Relaxed crystal structures

Sr2Hg (I4/mmm), relaxed in r2SCAN:
{"group": "I4/mmm", "cell": {"a": 4.021, "c": 14.448}, "sites": [["Sr", "4e", 0, 0, 0.3686], ["Hg", "2a", 0, 0, 0]]}

RaSrHg (I4mm), relaxed in r2SCAN:
{"group": "I4mm", "cell": {"a": 4.185, "c": 15.085}, "sites": [["Sr", "2a", 0, 0, 0.386], ["Ra", "2a", 0, 0, 0.6467], ["Hg", "2a", 0, 0, -0.0004]]}

Sr2Cd (I4/mmm), relaxed in r2SCAN:
{"group": "I4/mmm", "cell": {"a": 4.087, "c": 14.509}, "sites": [["Sr", "4e", 0, 0, 0.3654], ["Cd", "2a", 0, 0, 0]]}

Sr2Hg (P4/mmm), relaxed in r2SCAN:
{"group": "P4/mmm", "cell": {"a": 4.042, "c": 14.336}, "sites": [["Sr", "1a", 0, 0, 0], ["Hg", "2h", 0.5, 0.5, 0.1407], ["Sr", "2g", 0, 0, 0.2673], ["Sr", "1d", 0.5, 0.5, 0.5]]}

Sr2Hg (I4/mmm), relaxed in r2SCAN:
{"group": "I4/mmm", "cell": {"a": 4.033, "c": 43.271}, "sites": [["Hg", "2a", 0, 0, 0], ["Hg", "4e", 0, 0, 0.0919], ["Sr", "4e", 0, 0, 0.4548], ["Sr", "4e", 0, 0, 0.366], ["Sr", "4e", 0, 0, 0.2118]]}
